Relaxed structures: Pbam Ru5Si3(100) on R-3c AlF3(0001)

2 cells of Ru5Si3(100) on 4 of AlF3(0001), with [001] along [1-100]; the film is strained by +3.4% and −1.9% in the plane and −0.5% along its normal. The learned potential PET-MAD placed the film on the substrate, for up to three pairs of terminations. DFT then relaxed up to 6 Å on each side of the interface, with the rest of the substrate held and the rest of the film rigid, and the same atoms of each slab alone.

The interface (36 Al, 108 F, 50 Ru and 30 Si atoms), relaxed in r2SCAN+rVV10:
224
Lattice="-7.1927 -4.1527 0 4.7951 -8.3054 0 0 0 48" pbc="T T F"
F 2.424 -6.735 7.425
F 0.027 -2.582 7.425
Al 2.452 -6.866 9.05
Al 0.054 -2.714 9.05
F -1.604 -10.5 9.702
F -4.001 -6.348 9.702
F 1.041 -9.726 9.773
F 3.098 -8.257 9.81
F 0.938 -6.662 9.819
F -1.356 -5.573 9.773
F 0.7 -4.105 9.81
F -1.46 -2.51 9.819
F -3.897 -9.733 9.852
F -6.295 -5.58 9.852
Al 2.319 -9.668 10.849
Al -0.079 -5.516 10.849
Al -2.411 -9.765 10.952
Al -4.809 -5.612 10.952
F -0.968 -9.345 11.885
F -3.328 -8.533 11.882
F -0.512 -6.893 11.923
F 1.435 -5.284 11.898
F -3.366 -5.192 11.885
F -5.726 -4.38 11.882
F -2.909 -2.741 11.923
F -0.963 -1.131 11.898
F -2.954 -11.094 11.96
F 1.491 -8.493 11.964
F -5.352 -6.941 11.96
F -0.906 -4.34 11.964
Al 0.009 -8.269 12.955
Al 2.387 -4.186 12.964
Al -2.388 -4.117 12.955
Al -0.01 -0.033 12.964
F -1.446 -11.362 13.991
F 0.466 -9.684 13.988
F 3.354 -8.067 14.027
F -1.442 -8.03 14.007
F -3.843 -7.209 13.991
F 0.946 -7.163 14.024
F 2.913 -5.56 13.982
F -1.932 -5.532 13.988
F -3.839 -3.878 14.007
F 0.956 -3.914 14.027
F -1.452 -3.01 14.024
F 0.515 -1.407 13.982
Al -2.398 -6.921 15.05
Al 2.398 -6.921 15.05
Al -4.795 -2.768 15.05
Al 0 -2.768 15.05
F -0.957 -9.962 16.09
F -2.882 -8.305 16.09
F 1.913 -8.305 16.09
F -0.957 -6.649 16.09
F 3.839 -6.649 16.09
F -3.354 -5.809 16.09
F 1.441 -5.809 16.09
F -5.28 -4.153 16.09
F -0.485 -4.153 16.09
F -3.354 -2.496 16.09
F 1.441 -2.496 16.09
F -0.957 -1.657 16.09
Al -2.398 -9.69 17.13
Al -4.795 -5.537 17.13
Al 0 -5.537 17.13
Al -2.398 -1.384 17.13
F -1.913 -11.074 18.17
F -3.839 -9.417 18.17
F 0.956 -9.417 18.17
F -1.441 -8.578 18.17
F 3.354 -8.578 18.17
F -4.311 -6.921 18.17
F 0.484 -6.921 18.17
F -6.236 -5.264 18.17
F -1.441 -5.264 18.17
F -3.839 -4.425 18.17
F 0.956 -4.425 18.17
F -1.913 -2.768 18.17
Al 0 -8.305 19.21
Al -2.398 -4.153 19.21
Al 2.398 -4.153 19.21
Al 0 0 19.21
F -0.485 -9.69 20.25
F -3.354 -8.033 20.25
F 1.441 -8.033 20.25
F -0.957 -7.194 20.25
F 3.839 -7.194 20.25
F -2.882 -5.537 20.25
F 1.913 -5.537 20.25
F -5.752 -3.88 20.25
F -0.957 -3.88 20.25
F -3.354 -3.041 20.25
F 1.441 -3.041 20.25
F -0.485 -1.384 20.25
Al -2.398 -6.921 21.29
Al 2.398 -6.921 21.29
Al -4.795 -2.768 21.29
Al 0 -2.768 21.29
F -1.447 -10.796 22.333
F 0.972 -9.974 22.322
F -1.898 -8.309 22.324
F 2.901 -8.331 22.304
F -3.831 -6.632 22.347
F 0.947 -6.649 22.349
F -6.232 -5.783 22.333
F -1.442 -5.787 22.312
F 3.338 -5.796 22.324
F 0.486 -4.142 22.342
F -1.453 -2.557 22.299
F -4.306 -4.131 22.36
Al -2.427 -9.679 23.349
Al -2.343 -1.453 23.34
Al -4.785 -5.498 23.407
Al -0.038 -5.508 23.391
F 1.473 -8.616 24.3
F -0.603 -6.992 24.346
F -0.859 -1.15 24.309
F -2.887 -11.066 24.393
F -0.992 -9.454 24.43
F -3.332 -8.513 24.387
F -5.279 -6.889 24.398
F 1.443 -5.246 24.38
F -1.018 -4.438 24.44
F -3.365 -5.262 24.479
F -5.731 -4.335 24.477
F -2.863 -2.756 24.458
Al 0.071 -8.351 25.263
Al -4.78 -8.263 25.439
Al 4.759 -8.29 25.44
Al -2.463 -4.154 25.607
F 3.134 -8.197 26.23
F 0.868 -7.107 26.196
F 2.994 -5.623 26.313
F 0.834 -3.824 26.3
F 0.487 -1.308 26.52
F -1.466 -2.886 26.606
F 0.154 -9.33 26.671
F -4.026 -7.304 26.685
F -1.726 -5.402 26.661
F -3.745 -3.87 26.7
F -1.945 -11.291 26.851
Al 2.298 -6.973 27.221
Al 0.057 -2.767 27.488
F 1.181 -5.596 27.83
Si -2.357 -11.173 28.687
Si 0.825 -9.114 28.796
Ru -1.651 -5.245 28.816
Ru -4.803 -7.051 28.855
Ru -2.636 -2.804 29.325
Ru -6.384 -5.05 29.418
Ru 2.724 -7.894 29.454
Si -2.49 -7.337 29.496
Si 1.236 -5.267 29.496
Ru -1.268 -9.394 29.772
Ru -0.086 -3.399 29.984
Ru -3.804 -9.39 30.322
Ru 0.021 -7.126 30.302
Si -4.918 -3.157 30.351
Ru -3.696 -5.15 30.606
Si -1.164 -1.356 30.715
Si -4.786 -7.369 31.198
Si -1.284 -5.343 31.245
Ru -2.379 -11.515 31.323
Ru 1.125 -9.464 31.296
Si 2.252 -7.182 31.758
Ru -2.456 -7.33 31.982
Ru -6.103 -5.577 31.984
Ru 0.999 -5.006 32.025
Ru -2.183 -3.277 31.951
Si -1.229 -9.475 32.151
Ru -4.803 -3.272 32.827
Ru -3.609 -9.669 32.962
Ru 0.138 -7.505 32.958
Ru -1.354 -0.938 33.028
Si -3.626 -5.326 33.078
Si -0.13 -3.087 33.221
Si -2.377 -11.495 33.814
Si 1.109 -9.482 33.812
Ru -4.777 -7.35 33.802
Ru -1.279 -5.318 33.787
Si -2.389 -7.452 34.479
Si 1.208 -5.375 34.479
Ru -6.141 -5.125 34.611
Ru -2.544 -3.049 34.611
Ru -1.155 -9.579 34.651
Ru 2.442 -7.503 34.651
Ru -3.554 -5.429 35.527
Ru 0.042 -3.353 35.527
Ru -3.742 -9.277 35.566
Ru -0.146 -7.201 35.566
Si -4.786 -3.3 35.697
Si -1.19 -1.223 35.697
Ru -2.424 -11.534 36.376
Ru 1.172 -9.458 36.376
Si -4.823 -7.387 36.366
Si -1.226 -5.31 36.366
Si -1.246 -9.429 37.099
Si 2.35 -7.353 37.099
Ru -2.467 -7.316 37.246
Ru -5.914 -5.496 37.204
Ru 1.129 -5.24 37.246
Ru -2.318 -3.42 37.204
Ru -4.886 -3.117 38.078
Ru -1.29 -1.04 38.078
Ru -3.507 -9.674 38.153
Ru 0.089 -7.597 38.153
Si -3.637 -5.286 38.16
Si -0.041 -3.21 38.16
Ru -4.818 -7.394 38.887
Ru -1.221 -5.317 38.887
Si -2.406 -11.573 38.972
Si 1.19 -9.497 38.972
Ru -1.21 -9.497 39.717
Si -2.441 -7.355 39.706
Ru 2.386 -7.42 39.717
Si 1.155 -5.279 39.706
Ru -6.096 -5.176 39.792
Ru -2.499 -3.1 39.792
Ru -3.568 -5.402 40.467
Ru 0.029 -3.326 40.467
Si -4.845 -3.183 40.535
Si -1.249 -1.106 40.535
Ru -3.784 -9.178 40.62
Ru -0.188 -7.101 40.62

The strained slab of Pbam Ru5Si3(100) alone (50 Ru and 30 Si atoms), relaxed in r2SCAN+rVV10:
80
Lattice="-7.1927 -4.1527 0 4.7951 -8.3054 0 0 0 25.6" pbc="T T F"
Si -2.824 -11.304 6.949
Si 1.195 -8.986 6.949
Ru -4.978 -7.134 6.877
Ru -1.334 -5.034 6.877
Si -2.543 -7.148 7.182
Ru -0.961 -9.892 7.504
Si 0.996 -4.967 7.473
Ru -6.173 -4.887 7.457
Ru -2.687 -2.876 7.458
Ru 2.19 -7.044 7.819
Ru -3.446 -9.072 8.271
Ru -0.427 -7.33 8.27
Ru -3.594 -5.329 8.434
Si -1.333 -0.941 8.386
Ru -0.135 -3.017 8.577
Si -4.762 -3.308 8.7
Si -4.892 -7.316 9.242
Si -1.222 -5.198 9.242
Ru -2.53 -11.451 9.348
Ru 1.174 -9.313 9.348
Si -1.336 -9.238 9.845
Ru -5.902 -5.294 10.03
Ru 1.095 -5.143 9.97
Ru -2.469 -3.312 10.031
Ru -2.589 -7.067 10.133
Si 2.313 -7.255 10.169
Ru -1.302 -0.995 10.909
Ru -3.499 -9.471 10.97
Ru -0.052 -7.48 10.97
Ru -4.981 -2.927 11.019
Si -0.095 -3.078 11.089
Si -3.74 -5.074 11.153
Ru -4.932 -7.283 11.8
Ru -1.227 -5.144 11.8
Si -2.522 -11.411 11.875
Si 1.141 -9.296 11.875
Si -2.444 -7.321 12.506
Si 1.152 -5.244 12.506
Ru -6.196 -4.994 12.638
Ru -2.6 -2.918 12.638
Ru -1.21 -9.448 12.678
Ru 2.386 -7.372 12.678
Ru -3.798 -9.146 13.593
Ru -0.201 -7.07 13.593
Ru -3.609 -5.298 13.554
Ru -0.013 -3.222 13.554
Si -4.842 -3.169 13.725
Si -1.246 -1.092 13.725
Ru -2.48 -11.403 14.403
Ru 1.116 -9.327 14.403
Si -4.878 -7.256 14.394
Si -1.282 -5.179 14.394
Si -1.302 -9.298 15.126
Si 2.295 -7.222 15.126
Ru -5.97 -5.365 15.232
Ru -2.373 -3.289 15.232
Ru -2.522 -7.185 15.273
Ru 1.074 -5.109 15.273
Ru -4.941 -2.986 16.105
Ru -1.345 -0.909 16.105
Ru -3.563 -9.543 16.18
Ru 0.034 -7.466 16.18
Si -3.693 -5.155 16.187
Si -0.096 -3.079 16.187
Ru -4.873 -7.263 16.914
Ru -1.277 -5.186 16.914
Si -2.462 -11.442 16.999
Si 1.135 -9.366 16.999
Ru -1.266 -9.366 17.744
Ru 2.33 -7.289 17.744
Si -2.497 -7.224 17.734
Si 1.1 -5.148 17.734
Ru -6.151 -5.045 17.82
Ru -2.555 -2.969 17.82
Ru -3.623 -5.271 18.494
Ru -0.027 -3.195 18.494
Ru -3.84 -9.046 18.647
Ru -0.244 -6.97 18.647
Si -4.901 -3.052 18.562
Si -1.305 -0.975 18.562

The interface (36 Al, 108 F, 50 Ru and 30 Si atoms), relaxed in r2SCAN+rVV10:
224
Lattice="-7.1927 -4.1527 0 4.7951 -8.3054 0 0 0 46.08" pbc="T T F"
F -2.363 -6.903 6.824
F -4.76 -2.751 6.824
F 2.723 -6.011 7.033
F 0.325 -1.858 7.033
F 1.335 -8.228 7.421
F -1.063 -4.075 7.421
Al 2.224 -7.052 8.209
Al -0.174 -2.899 8.209
Al 0.018 -11.043 8.434
Al -2.379 -6.89 8.434
F -1.505 -10.809 9.237
F -1.936 -8.37 9.225
F -3.902 -6.656 9.237
F -4.333 -4.217 9.225
F 2.954 -8.279 9.35
F 0.884 -6.622 9.32
F 0.556 -4.127 9.35
F -1.514 -2.469 9.32
F 0.938 -9.942 9.383
F 3.282 -5.855 9.409
F -1.46 -5.789 9.383
F 0.885 -1.702 9.409
Al -2.476 -9.719 10.362
Al 2.438 -9.647 10.388
Al -4.873 -5.567 10.362
Al 0.04 -5.494 10.388
F -2.875 -11.082 11.441
F -0.981 -9.413 11.374
F 1.448 -8.561 11.426
F -3.338 -8.539 11.409
F -5.272 -6.929 11.441
F -0.502 -6.91 11.404
F -3.378 -5.261 11.374
F 1.463 -5.271 11.441
F -5.736 -4.387 11.409
F -0.949 -4.408 11.426
F -2.9 -2.757 11.404
F -0.934 -1.119 11.441
Al -4.787 -8.306 12.475
Al -0.01 -8.302 12.451
Al -7.184 -4.154 12.475
Al -2.408 -4.149 12.451
F -1.441 -11.346 13.505
F 0.484 -9.69 13.505
F -1.441 -8.033 13.505
F 3.354 -8.033 13.505
F -3.839 -7.194 13.505
F 0.957 -7.194 13.505
F -1.913 -5.537 13.505
F 2.882 -5.537 13.505
F -3.839 -3.88 13.505
F 0.957 -3.88 13.505
F -1.441 -3.041 13.505
F 0.484 -1.384 13.505
Al -2.398 -6.921 14.545
Al 2.398 -6.921 14.545
Al -4.795 -2.768 14.545
Al 0 -2.768 14.545
F -0.957 -9.962 15.585
F -2.882 -8.305 15.585
F 1.913 -8.305 15.585
F -0.957 -6.649 15.585
F 3.839 -6.649 15.585
F -3.354 -5.809 15.585
F 1.441 -5.809 15.585
F -5.28 -4.153 15.585
F -0.485 -4.153 15.585
F -3.354 -2.496 15.585
F 1.441 -2.496 15.585
F -0.957 -1.657 15.585
Al -2.398 -9.69 16.625
Al -4.795 -5.537 16.625
Al 0 -5.537 16.625
Al -2.398 -1.384 16.625
F -1.913 -11.074 17.665
F -3.839 -9.417 17.665
F 0.956 -9.417 17.665
F -1.441 -8.578 17.665
F 3.354 -8.578 17.665
F -4.311 -6.921 17.665
F 0.484 -6.921 17.665
F -6.236 -5.264 17.665
F -1.441 -5.264 17.665
F -3.839 -4.425 17.665
F 0.956 -4.425 17.665
F -1.913 -2.768 17.665
Al 0 -8.305 18.705
Al -2.398 -4.153 18.705
Al 2.398 -4.153 18.705
Al 0 0 18.705
F -0.485 -9.69 19.745
F -3.354 -8.033 19.745
F 1.441 -8.033 19.745
F -0.957 -7.194 19.745
F 3.839 -7.194 19.745
F -2.882 -5.537 19.745
F 1.913 -5.537 19.745
F -5.752 -3.88 19.745
F -0.957 -3.88 19.745
F -3.354 -3.041 19.745
F 1.441 -3.041 19.745
F -0.485 -1.384 19.745
Al -0.026 -11.061 20.804
Al -2.404 -6.911 20.8
Al 2.408 -6.928 20.784
Al 0.02 -2.785 20.771
F -1.437 -2.531 21.74
F 0.967 -9.918 21.77
F 2.948 -8.317 21.802
F 0.981 -6.697 21.849
F -3.852 -6.602 21.842
F -1.401 -5.824 21.827
F 0.567 -4.182 21.788
F 0.933 -1.659 21.845
F -1.472 -10.758 21.868
F -2.014 -8.285 21.878
F 3.307 -5.82 21.891
F -4.374 -4.134 21.871
Al -2.347 -1.422 22.786
Al -4.846 -5.537 22.905
Al 0.075 -5.54 22.869
Al -2.484 -9.66 22.958
F -0.905 -4.324 23.746
F -2.897 -2.858 23.665
F 1.532 -8.602 23.842
F -1.002 -9.33 23.886
F -0.501 -6.924 23.904
F -0.889 -1.246 23.853
F -2.821 -11.077 24.048
F -5.296 -6.901 23.971
F -3.416 -5.284 23.966
F 1.471 -5.311 23.984
F -5.755 -4.428 24.031
F -3.453 -8.633 24.109
Al 0.122 -8.333 24.822
Al -2.317 -4.182 24.759
Al -0.075 -0.089 25.002
Al 2.197 -4.057 25.193
F 0.547 -3.877 25.787
F 3.236 -8.33 25.904
F 0.813 -7.137 25.924
F -1.773 -5.371 25.868
F -2.76 -3.046 25.939
F 0.155 -9.576 25.969
Ru -0.245 -0.93 27.43
Si -2.907 -8.88 27.53
Ru -4.186 -6.816 27.538
Ru -4.217 -2.898 27.514
Ru -0.511 -4.66 27.609
Si 0.85 -7.047 27.765
Ru -1.702 -10.896 28.238
Ru -1.535 -7.069 28.363
Ru 2.034 -5.007 28.35
Si -5.27 -4.842 28.482
Si -1.61 -2.79 28.489
Ru 1.982 -8.994 28.735
Ru -2.898 -4.776 29.242
Si -0.426 -8.87 29.33
Ru 0.738 -2.709 29.304
Si 3.004 -6.856 29.362
Ru -2.783 -9.109 30.045
Si -4.034 -6.942 29.969
Si -0.471 -4.806 29.973
Ru -4.278 -2.604 30.032
Ru -0.372 -0.327 29.968
Ru 0.748 -6.924 30.203
Ru -1.653 -2.713 30.884
Ru -1.83 -6.687 30.963
Ru -5.153 -4.942 30.956
Ru 1.844 -4.583 30.98
Si 1.945 -8.964 31.15
Si -1.619 -11.059 31.175
Ru -0.466 -8.941 31.829
Ru 3.131 -6.886 31.829
Si -2.823 -4.741 31.795
Si 0.692 -2.721 31.822
Si -2.915 -8.847 32.495
Si 0.7 -6.795 32.606
Ru -3.952 -2.881 32.628
Ru -0.355 -0.804 32.628
Ru -4.143 -6.732 32.668
Ru -0.546 -4.655 32.668
Ru -1.743 -10.882 33.544
Ru 1.853 -8.806 33.544
Ru -1.555 -7.034 33.583
Ru 2.041 -4.958 33.583
Si -5.306 -4.706 33.715
Si -1.71 -2.63 33.715
Si -0.476 -8.928 34.408
Si 3.121 -6.851 34.408
Ru -2.876 -4.775 34.405
Ru 0.72 -2.699 34.405
Si -4.048 -6.891 35.116
Si -0.452 -4.814 35.116
Ru -2.83 -8.999 35.206
Ru 0.766 -6.922 35.206
Ru -4.178 -2.511 35.237
Ru -0.581 -0.435 35.237
Si -1.646 -11.052 36.204
Si 1.95 -8.975 36.204
Ru -1.796 -6.633 36.187
Ru -5.189 -4.92 36.191
Ru 1.8 -4.556 36.187
Ru -1.593 -2.844 36.191
Ru -0.489 -8.904 36.86
Ru 3.107 -6.828 36.86
Si -2.911 -4.712 36.937
Si 0.685 -2.636 36.937
Si -2.921 -8.843 37.586
Si 0.675 -6.767 37.586
Ru -4.094 -6.808 37.949
Ru -0.498 -4.732 37.949
Ru -4.011 -2.79 37.879
Ru -0.415 -0.713 37.879
Ru -1.814 -10.76 38.586
Ru 1.782 -8.684 38.586
Ru -1.548 -7.07 38.735
Ru 2.048 -4.993 38.735
Si -5.304 -4.704 38.744
Si -1.708 -2.627 38.744
Si -0.392 -9.07 39.326
Si 3.205 -6.994 39.326
Ru -2.81 -4.879 39.259
Ru 0.786 -2.802 39.259

The strained slab of Pbam Ru5Si3(100) alone (50 Ru and 30 Si atoms), relaxed in r2SCAN+rVV10:
80
Lattice="-7.1927 -4.1527 0 4.7951 -8.3054 0 0 0 25.6" pbc="T T F"
Ru -3.837 -2.998 6.946
Si -2.675 -9.159 6.998
Si 0.915 -7.084 6.998
Ru -0.213 -0.967 6.955
Ru -3.976 -6.922 7.111
Ru -0.371 -4.841 7.111
Ru -1.497 -7.054 7.73
Ru 2.097 -4.973 7.733
Si -5.098 -4.931 7.808
Si -1.53 -2.87 7.809
Ru -1.564 -11.093 7.913
Ru 2.035 -9.014 7.911
Si -0.401 -8.952 8.587
Si 3.19 -6.867 8.595
Ru -2.789 -4.809 8.699
Ru 0.8 -2.721 8.709
Si -3.982 -6.914 9.444
Si -0.374 -4.831 9.444
Ru -4.087 -2.565 9.414
Ru -0.494 -0.489 9.411
Ru -2.731 -9.066 9.453
Ru 0.861 -6.992 9.453
Ru -5.145 -4.882 10.291
Ru -1.55 -2.808 10.292
Ru -1.701 -6.704 10.351
Ru 1.898 -4.63 10.355
Si -1.583 -11.058 10.466
Si 2.012 -8.982 10.466
Ru -0.387 -8.979 11.181
Ru 3.21 -6.904 11.18
Si -2.793 -4.811 11.209
Si 0.805 -2.736 11.214
Si -2.827 -8.891 11.909
Si 0.768 -6.816 11.909
Ru -4.069 -6.759 12.038
Ru -0.473 -4.682 12.038
Ru -3.878 -2.907 11.998
Ru -0.282 -0.831 11.998
Ru -1.67 -10.909 12.915
Ru 1.927 -8.832 12.915
Ru -1.482 -7.061 12.953
Ru 2.115 -4.984 12.953
Si -5.232 -4.733 13.085
Si -1.636 -2.657 13.085
Si -0.402 -8.955 13.779
Si 3.194 -6.878 13.779
Ru -2.803 -4.802 13.775
Ru 0.794 -2.725 13.775
Si -3.975 -6.917 14.487
Si -0.379 -4.841 14.487
Ru -2.756 -9.025 14.577
Ru 0.84 -6.949 14.577
Ru -4.104 -2.538 14.607
Ru -0.508 -0.462 14.607
Si -1.573 -11.078 15.574
Si 2.024 -9.002 15.574
Ru -1.723 -6.66 15.557
Ru -5.116 -4.947 15.562
Ru 1.874 -4.583 15.557
Ru -1.519 -2.871 15.562
Ru -0.415 -8.931 16.231
Ru 3.181 -6.855 16.231
Si -2.837 -4.739 16.308
Si 0.759 -2.662 16.308
Si -2.848 -8.87 16.956
Si 0.749 -6.793 16.956
Ru -3.938 -2.817 17.25
Ru -0.342 -0.74 17.25
Ru -4.02 -6.835 17.32
Ru -0.424 -4.759 17.32
Ru -1.74 -10.787 17.957
Ru 1.856 -8.711 17.957
Ru -1.475 -7.097 18.106
Ru 2.122 -5.02 18.106
Si -5.23 -4.73 18.115
Si -1.634 -2.654 18.115
Ru -2.737 -4.905 18.63
Ru 0.86 -2.829 18.63
Si -0.318 -9.097 18.697
Si 3.278 -7.02 18.697

The interface (36 Al, 108 F, 50 Ru and 30 Si atoms), relaxed in r2SCAN+rVV10:
224
Lattice="-7.1927 -4.1527 0 4.7951 -8.3054 0 0 0 46.08" pbc="T T F"
F -2.363 -6.903 6.85
F -4.76 -2.751 6.85
F 2.723 -6.011 7.059
F 0.325 -1.858 7.059
F 1.335 -8.228 7.447
F -1.063 -4.075 7.447
Al 2.224 -7.052 8.234
Al -0.174 -2.899 8.234
Al 0.018 -11.043 8.46
Al -2.379 -6.89 8.46
F -1.505 -10.809 9.263
F -1.936 -8.37 9.251
F -3.902 -6.656 9.263
F 0.884 -6.622 9.346
F -4.333 -4.217 9.251
F -1.514 -2.469 9.346
F 0.938 -9.942 9.408
F 2.954 -8.279 9.375
F 3.282 -5.855 9.435
F -1.46 -5.789 9.408
F 0.556 -4.127 9.375
F 0.885 -1.702 9.435
Al -2.476 -9.719 10.388
Al 2.438 -9.647 10.413
Al -4.873 -5.567 10.388
Al 0.04 -5.494 10.413
F -0.981 -9.413 11.4
F -3.338 -8.539 11.435
F -0.502 -6.91 11.43
F -3.378 -5.261 11.4
F -5.736 -4.387 11.435
F -2.9 -2.757 11.43
F -2.875 -11.082 11.467
F 1.448 -8.561 11.452
F -5.272 -6.929 11.467
F 1.463 -5.271 11.466
F -0.949 -4.408 11.452
F -0.934 -1.119 11.466
Al -4.787 -8.306 12.5
Al -0.01 -8.302 12.477
Al -7.184 -4.154 12.5
Al -2.408 -4.149 12.477
F -1.441 -11.346 13.531
F 0.484 -9.69 13.531
F -1.441 -8.033 13.531
F 3.354 -8.033 13.531
F -3.839 -7.194 13.531
F 0.957 -7.194 13.531
F -1.913 -5.537 13.531
F 2.882 -5.537 13.531
F -3.839 -3.88 13.531
F 0.957 -3.88 13.531
F -1.441 -3.041 13.531
F 0.484 -1.384 13.531
Al -2.398 -6.921 14.571
Al 2.398 -6.921 14.571
Al -4.795 -2.768 14.571
Al 0 -2.768 14.571
F -0.957 -9.962 15.611
F -2.882 -8.305 15.611
F 1.913 -8.305 15.611
F -0.957 -6.649 15.611
F 3.839 -6.649 15.611
F -3.354 -5.809 15.611
F 1.441 -5.809 15.611
F -5.28 -4.153 15.611
F -0.485 -4.153 15.611
F -3.354 -2.496 15.611
F 1.441 -2.496 15.611
F -0.957 -1.657 15.611
Al -2.398 -9.69 16.651
Al -4.795 -5.537 16.651
Al 0 -5.537 16.651
Al -2.398 -1.384 16.651
F -1.913 -11.074 17.691
F -3.839 -9.417 17.691
F 0.956 -9.417 17.691
F -1.441 -8.578 17.691
F 3.354 -8.578 17.691
F -4.311 -6.921 17.691
F 0.484 -6.921 17.691
F -6.236 -5.264 17.691
F -1.441 -5.264 17.691
F -3.839 -4.425 17.691
F 0.956 -4.425 17.691
F -1.913 -2.768 17.691
Al 0 -8.305 18.731
Al -2.398 -4.153 18.731
Al 2.398 -4.153 18.731
Al 0 0 18.731
F -0.485 -9.69 19.771
F -3.354 -8.033 19.771
F 1.441 -8.033 19.771
F -0.957 -7.194 19.771
F 3.839 -7.194 19.771
F -2.882 -5.537 19.771
F 1.913 -5.537 19.771
F -5.752 -3.88 19.771
F -0.957 -3.88 19.771
F -3.354 -3.041 19.771
F 1.441 -3.041 19.771
F -0.485 -1.384 19.771
Al -0.021 -11.059 20.828
Al -2.416 -6.915 20.823
Al 2.408 -6.931 20.802
Al 0.02 -2.782 20.806
F 0.992 -9.928 21.787
F 2.986 -8.332 21.777
F 0.962 -6.695 21.84
F -1.414 -5.804 21.811
F 0.56 -4.185 21.829
F -1.443 -2.56 21.798
F -1.472 -10.739 21.891
F -3.84 -6.572 21.865
F 3.297 -5.815 21.917
F -4.388 -4.121 21.897
F 0.938 -1.674 21.891
F -2.045 -8.279 21.956
Al -2.319 -1.398 22.815
Al 0.026 -5.559 22.853
Al -2.501 -9.696 22.996
Al -4.835 -5.518 22.955
F 1.515 -8.465 23.706
F -0.925 -4.373 23.787
F -2.938 -2.759 23.803
F -0.553 -6.961 23.853
F -0.885 -1.232 23.889
F -2.892 -11.12 24.011
F -1.064 -9.376 24.022
F -5.147 -6.966 23.953
F 1.399 -5.378 24.023
F -3.399 -5.15 23.982
F -5.812 -4.489 24.062
F -3.454 -8.726 24.253
Al 0.146 -8.348 24.75
Al -2.271 -4.069 24.847
Al 4.671 -8.352 25.121
Al 2.153 -4.184 25.164
F 0.556 -3.605 25.686
F 0.604 -9.663 25.753
F 3.017 -8.314 25.763
F -1.939 -5.397 25.919
F 0.484 -7.172 26.003
F -1.879 -2.872 25.995
Ru -1.318 -11.712 27.348
Ru -5.694 -6.645 27.257
Ru -3.587 -5.525 27.316
Ru 2.175 -9.524 27.362
Si -2.557 -9.686 27.658
Si 1.035 -7.436 27.783
Ru 2.056 -5.115 28.136
Si -3.9 -3.244 28.233
Si -0.227 -1.022 28.203
Ru -1.577 -7.186 28.299
Ru -0.256 -9.438 28.848
Ru 3.317 -7.351 28.86
Si -3.97 -7.253 28.929
Si -0.291 -5.139 28.874
Ru -1.6 -2.886 29.125
Ru -5.172 -5.074 29.32
Ru -2.568 -5.134 29.814
Ru 0.868 -3.225 29.84
Si -1.588 -11.314 29.907
Si 1.999 -9.204 29.93
Ru -2.798 -9.166 29.971
Ru 0.8 -7.077 30.071
Si -1.604 -7.069 30.743
Si 2.01 -5.036 30.724
Ru -3.991 -2.938 30.736
Ru -0.407 -0.889 30.723
Ru -0.516 -9.011 31.517
Ru -3.946 -7.169 31.504
Ru 3.12 -6.923 31.529
Si -1.573 -2.98 31.526
Ru -0.331 -5.123 31.587
Si -5.186 -5.03 31.667
Ru -1.553 -11.33 32.406
Ru 2.045 -9.262 32.404
Ru -2.905 -4.815 32.477
Ru 0.691 -2.739 32.477
Si -2.762 -9.227 32.615
Si 0.834 -7.15 32.615
Ru -1.608 -7.087 33.302
Ru 1.988 -5.011 33.302
Si -4.003 -2.933 33.301
Si -0.406 -0.856 33.301
Si -4.049 -7.023 33.995
Si -0.452 -4.947 33.995
Ru -0.313 -9.36 34.126
Ru 3.283 -7.283 34.126
Ru -5.274 -4.891 34.166
Ru -1.678 -2.814 34.166
Ru -2.858 -9.088 34.993
Ru 0.739 -7.011 34.993
Si -1.638 -11.207 35.061
Si 1.958 -9.131 35.061
Ru -2.715 -5.182 35.082
Ru 0.882 -3.106 35.082
Si -1.619 -7.077 35.835
Si 1.977 -5 35.835
Ru -4.01 -2.93 35.896
Ru -0.414 -0.854 35.896
Ru -3.948 -7.191 36.593
Si -5.176 -5.068 36.649
Ru -0.352 -5.115 36.593
Si -1.579 -2.992 36.649
Ru -0.563 -8.901 36.727
Ru 3.033 -6.825 36.727
Ru -1.661 -11.151 37.441
Ru 1.936 -9.074 37.441
Ru -2.888 -4.877 37.724
Ru 0.709 -2.801 37.724
Ru -1.624 -7.064 38.341
Ru 1.973 -4.988 38.341
Si -4.051 -2.861 38.315
Si -0.454 -0.784 38.315
Si -2.75 -9.271 38.452
Si 0.846 -7.195 38.452
Si -4.196 -6.771 38.875
Si -0.599 -4.694 38.875
Ru -5.397 -4.682 39.079
Ru -1.801 -2.605 39.079
Ru -0.317 -9.334 39.222
Ru 3.279 -7.257 39.222
